Relaxed structures: P-4m2 AlInP2(112) [zincblende (110)] on Ia-3 Lu2O3(110)

3 cells of AlInP2(112) on 2 of Lu2O3(110), with [20-1] along [001]; the film is strained by +4.5% and +4.2% in the plane and −2.5% along its normal. The learned potential PET-MAD placed the film on the substrate, for up to three pairs of terminations. DFT then relaxed up to 6 Å on each side of the interface, with the rest of the substrate held and the rest of the film rigid, and the same atoms of each slab alone.

The strained slab of P-4m2 AlInP2(112) [zincblende (110)] alone (27 Al, 27 In and 54 P atoms), relaxed in r2SCAN+rVV10:
108
Lattice="5.9118 8.3605 0 -11.8235 8.3605 0 0 0 30.24" pbc="T T F"
P -11.019 8.496 7.106
P -5.108 8.497 7.107
P 0.804 8.496 7.107
P -5.306 4.065 7.232
P 0.606 4.065 7.232
P -5.306 12.425 7.233
In -4.083 6.247 7.716
In 1.829 6.247 7.716
In -4.083 14.607 7.716
Al -9.977 10.496 7.809
Al -4.065 10.496 7.809
Al 1.846 10.496 7.809
P -2.137 2.201 9.168
Al -0.702 4.186 9.209
In -6.647 8.369 9.155
In -0.735 8.369 9.154
In 5.177 8.369 9.154
P -8.049 10.561 9.169
P -2.137 10.561 9.169
Al -6.614 12.547 9.209
Al -0.702 12.547 9.209
P -8.043 6.176 9.332
P -2.131 6.175 9.332
P 3.78 6.176 9.332
P -5.114 4.28 11.128
P 0.797 4.28 11.128
P -5.114 12.641 11.128
Al -3.658 6.275 11.228
Al 2.254 6.275 11.228
In -9.62 10.438 11.234
In -3.708 10.438 11.234
In 2.204 10.438 11.234
Al -3.658 14.636 11.228
P -11.046 8.254 11.267
P -5.134 8.253 11.267
P 0.778 8.253 11.267
P -8.06 6.363 13.089
P -2.149 6.363 13.089
P 3.763 6.363 13.089
P -2.139 1.98 13.245
In -0.736 4.175 13.17
Al -6.604 8.35 13.165
Al -0.692 8.35 13.165
Al 5.22 8.35 13.165
P -8.051 10.341 13.245
P -2.139 10.341 13.245
In -6.647 12.535 13.17
In -0.736 12.535 13.17
P -11.016 8.441 15.044
P -5.104 8.441 15.044
P 0.807 8.441 15.044
In -3.692 6.253 15.125
In 2.22 6.253 15.125
Al -9.559 10.428 15.12
Al -3.648 10.428 15.12
Al 2.264 10.428 15.12
In -3.692 14.614 15.125
P -5.095 4.059 15.201
P 0.817 4.059 15.201
P -5.095 12.419 15.201
P -2.149 2.159 17
P -8.06 10.52 17
P -2.148 10.52 17
Al -0.692 4.146 17.075
In -6.647 8.332 17.08
In -0.736 8.332 17.08
In 5.176 8.332 17.08
Al -6.604 12.507 17.075
Al -0.692 12.507 17.075
P -8.051 6.137 17.156
P -2.139 6.137 17.156
P 3.773 6.137 17.156
P -5.137 4.248 18.973
P 0.774 4.248 18.973
Al -3.655 6.226 19.009
Al 2.257 6.226 19.009
In -9.627 10.422 19.006
In -3.715 10.422 19.006
In 2.197 10.422 19.006
P -5.137 12.609 18.973
Al -3.655 14.587 19.009
P -11.029 8.219 19.122
P -5.117 8.219 19.122
P 0.795 8.219 19.122
P -8.046 6.324 20.909
P -2.135 6.324 20.909
P 3.777 6.324 20.909
Al -6.623 8.321 21.037
Al -0.711 8.321 21.037
Al 5.201 8.321 21.037
P -2.148 1.942 21.074
In -0.745 4.126 21.074
P -8.06 10.302 21.074
P -2.149 10.302 21.074
In -6.656 12.486 21.074
In -0.745 12.486 21.074
In -4.087 6.251 22.511
In 1.825 6.251 22.511
Al -9.975 10.365 22.451
Al -4.064 10.365 22.451
Al 1.848 10.365 22.451
In -4.087 14.611 22.511
P -11.215 8.43 23.008
P -5.303 8.43 23.008
P 0.609 8.43 23.008
P -5.116 4.005 23.126
P 0.796 4.005 23.126
P -5.116 12.366 23.126
